Relaxed surfaces of Ti4Ni2O (Fd-3m)

Miller indices refer to the conventional cell with roughly a = 11.3 Å. A slab's termination, or an adsorbate's site, needn't be the most stable one. Unless it was free, the lattice is the bulk crystal's, which may come from another functional.

A (100) slab (16 Ni, 8 O and 32 Ti atoms, net moment 18.2 μB), relaxed in r2SCAN with the first 21 atoms held:
56
Lattice="7.9799 0 0 0 7.9799 0 0 0 25.4997" pbc="T T F"
Ni 1.995 1.308 10.657
Ni 1.995 6.672 10.657
Ti 1.995 3.99 10.83
Ti 4.521 2.526 11.582
Ti 7.448 2.526 11.582
Ti 4.521 5.453 11.582
Ti 7.448 5.453 11.582
Ti 5.985 0 12.334
Ni 0.687 0 12.507
Ni 3.303 0 12.507
Ti 1.995 1.995 12.993
O 5.985 1.995 12.993
Ti 1.995 5.985 12.993
O 5.985 5.985 12.993
Ni 0.687 3.99 13.478
Ni 3.303 3.99 13.478
Ti 5.985 3.99 13.652
Ti 4.521 1.464 14.403
Ti 7.448 1.464 14.403
Ti 4.521 6.516 14.403
Ti 7.448 6.516 14.403
Ti 5.985 1.99 7.434
Ti 5.985 5.989 7.434
O 1.995 1.92 7.626
O 1.995 6.06 7.626
Ti 1.995 0 7.949
Ni 4.741 0 7.999
Ni 7.228 0 7.999
Ti 0.541 2.511 8.722
Ti 3.449 2.511 8.722
Ti 0.541 5.469 8.722
Ti 3.449 5.469 8.722
Ti 5.985 3.99 9.48
Ni 5.985 1.387 9.707
Ni 5.985 6.593 9.707
Ti 4.002 0 10.211
Ti 7.968 0 10.211
O 4 3.99 10.158
O 7.97 3.99 10.158
Ti 1.995 0 15.195
Ni 1.995 2.696 15.354
Ni 1.995 5.284 15.354
O 0.031 0 15.828
O 3.959 0 15.828
Ti 4.079 3.99 15.764
Ti 7.891 3.99 15.764
Ti 5.985 0 16.379
Ni 5.985 2.506 16.437
Ni 5.985 5.473 16.437
Ti 0.531 1.558 17.174
Ti 3.459 1.558 17.174
Ti 0.531 6.422 17.174
Ti 3.459 6.422 17.174
Ti 1.995 3.99 17.861
Ni 4.494 3.99 17.963
Ni 7.476 3.99 17.963

A (110) slab (24 Ni, 12 O and 48 Ti atoms, net moment 40.8 μB), relaxed in r2SCAN with the first 38 atoms held:
84
Lattice="7.9799 0 0 0 11.2852 0 0 0 26.5146" pbc="T T F"
Ni 1.995 5.157 11.185
Ni 5.985 6.128 11.185
Ti 4.521 1.411 11.34
Ti 7.448 1.411 11.34
Ti 0.531 9.875 11.34
Ti 3.458 9.875 11.34
Ti 1.995 2.821 11.871
O 5.985 2.821 11.871
O 1.995 8.464 11.871
Ti 5.985 8.464 11.871
Ti 4.521 4.232 12.403
Ti 7.448 4.232 12.403
Ti 0.531 7.053 12.403
Ti 3.458 7.053 12.403
Ni 1.995 0.486 12.558
Ni 5.985 10.8 12.558
Ti 0 0 13.866
Ti 3.99 0 13.866
Ti 5.985 2.162 13.866
Ni 0.687 2.336 13.866
Ni 3.303 2.336 13.866
Ti 1.995 4.984 13.866
O 0 5.643 13.866
O 3.99 5.643 13.866
Ti 5.985 6.302 13.866
Ni 4.677 8.949 13.866
Ni 7.293 8.949 13.866
Ti 1.995 9.123 13.866
Ni 1.995 0.486 15.175
Ni 5.985 10.8 15.175
Ti 4.521 4.232 15.33
Ti 7.448 4.232 15.33
Ti 0.531 7.053 15.33
Ti 3.458 7.053 15.33
Ti 1.995 2.821 15.861
O 5.985 2.821 15.861
O 1.995 8.464 15.861
Ti 5.985 8.464 15.861
Ti 4.465 4.262 7.562
Ti 7.505 4.262 7.562
Ti 0.475 7.024 7.562
Ti 3.515 7.024 7.562
Ti 1.995 2.611 7.839
O 5.985 2.801 7.82
O 1.995 8.484 7.82
Ti 5.985 8.675 7.839
Ti 4.548 1.43 8.466
Ti 7.422 1.43 8.466
Ni 1.995 5.055 8.478
Ni 5.985 6.231 8.478
Ti 0.558 9.855 8.466
Ti 3.432 9.855 8.466
Ni 0.694 3.253 9.8
Ni 3.296 3.253 9.8
Ni 4.684 8.033 9.8
Ni 7.286 8.033 9.8
O 0 0 9.858
O 3.99 0 9.858
Ti 1.995 0.694 9.898
Ti 5.985 3.496 9.898
Ti 0 5.643 9.919
Ti 3.99 5.643 9.919
Ti 1.995 7.789 9.898
Ti 5.985 10.591 9.898
Ni 1.995 5.236 16.418
Ni 5.985 6.049 16.418
Ti 4.524 1.43 16.471
Ti 7.446 1.43 16.471
Ti 0.534 9.856 16.471
Ti 3.456 9.856 16.471
Ni 0.721 3.297 17.744
Ni 3.269 3.297 17.744
Ni 4.711 7.988 17.744
Ni 7.259 7.988 17.744
O 0 0 17.753
O 3.99 0 17.753
Ti 1.995 0.611 17.768
Ti 5.985 3.592 17.787
Ti 0 5.643 17.823
Ti 3.99 5.643 17.823
Ti 1.995 7.693 17.787
Ti 5.985 10.674 17.768
Ni 1.995 5.13 18.948
Ni 5.985 6.156 18.948

A (311) slab (24 Ni, 12 O and 48 Ti atoms, net moment 29.6 μB), relaxed in r2SCAN with the first 35 atoms held:
84
Lattice="7.9799 0 0 -3.9899 13.2331 0 0 0 24.8556" pbc="T T F"
Ni -1.995 6.991 10.7
Ti 1.995 9.905 10.808
Ti -3.458 11.549 10.753
Ti -0.531 11.549 10.753
Ni 4.677 0.996 10.993
Ni 7.293 0.996 10.993
Ti 1.995 0.922 11.15
O 1.995 3.008 11.405
Ti 5.985 3.008 11.405
O 0 9.624 11.405
O 3.99 9.624 11.405
Ti 1.995 5.093 11.659
Ni -0.687 5.019 11.816
Ni 4.677 5.019 11.816
Ti -1.995 9.343 12.001
Ti 0.531 7.699 12.057
Ti 3.458 7.699 12.057
Ni 1.995 12.257 12.109
Ti 0.531 2.887 12.907
Ti 3.458 2.887 12.907
Ni -1.995 11.843 12.987
Ti 0 0 13.106
Ti 3.99 0 13.106
Ti -1.995 6.617 13.106
O 1.995 6.617 13.106
Ni 5.985 1.39 13.225
Ti 0.531 10.346 13.305
Ti 3.458 10.346 13.305
Ni 1.995 0.976 14.103
Ti 5.985 3.89 14.211
Ti 0.531 5.534 14.155
Ti 3.458 5.534 14.155
Ni -0.687 8.214 14.396
Ni 4.677 8.214 14.396
Ti 1.995 8.14 14.553
Ti -0.443 4.437 7.535
Ti 4.433 4.437 7.535
Ti 1.995 2.642 7.702
Ni 0.699 6.867 7.772
Ni 3.291 6.867 7.772
Ti -1.995 7.044 7.853
Ti 1.995 9.03 7.94
O -0.022 2.354 7.959
O 4.012 2.354 7.959
O -1.995 9.012 8.133
Ti -1.995 11.017 8.346
Ni 1.995 4.888 8.546
Ti 5.985 2.176 8.587
Ti 0.507 0.462 8.693
Ti 3.483 0.462 8.693
Ni 0.639 10.996 8.655
Ni 3.351 10.996 8.655
Ni 5.985 4.628 9.527
Ti -0.485 8.867 9.477
Ti 4.475 8.867 9.477
O -1.995 12.631 9.688
Ti 1.995 12.677 9.662
Ti 0.062 6.019 9.771
Ti 3.928 6.019 9.771
Ti 0.49 3.124 9.946
Ti 3.499 3.124 9.946
Ni 1.995 7.569 9.885
Ti -1.995 10.255 14.737
O -0.001 3.589 14.773
O 3.991 3.589 14.773
O 1.995 10.246 14.798
Ni -3.311 12.285 15.209
Ni -0.679 12.285 15.209
Ti 1.995 12.326 15.215
Ti 1.995 3.328 15.372
Ti 4.54 1.672 15.48
Ti 7.43 1.672 15.48
Ni 5.985 6.201 15.548
Ni 1.995 5.761 16.199
Ti 0.422 10.077 16.209
Ti 3.568 10.077 16.209
O 5.985 0.703 16.265
Ti 1.995 0.651 16.439
Ni -1.995 8.637 16.429
Ti -0.03 7.158 16.548
Ti 4.02 7.158 16.548
Ti -0.503 4.341 16.609
Ti 4.493 4.341 16.609
Ni 1.995 8.378 17.095
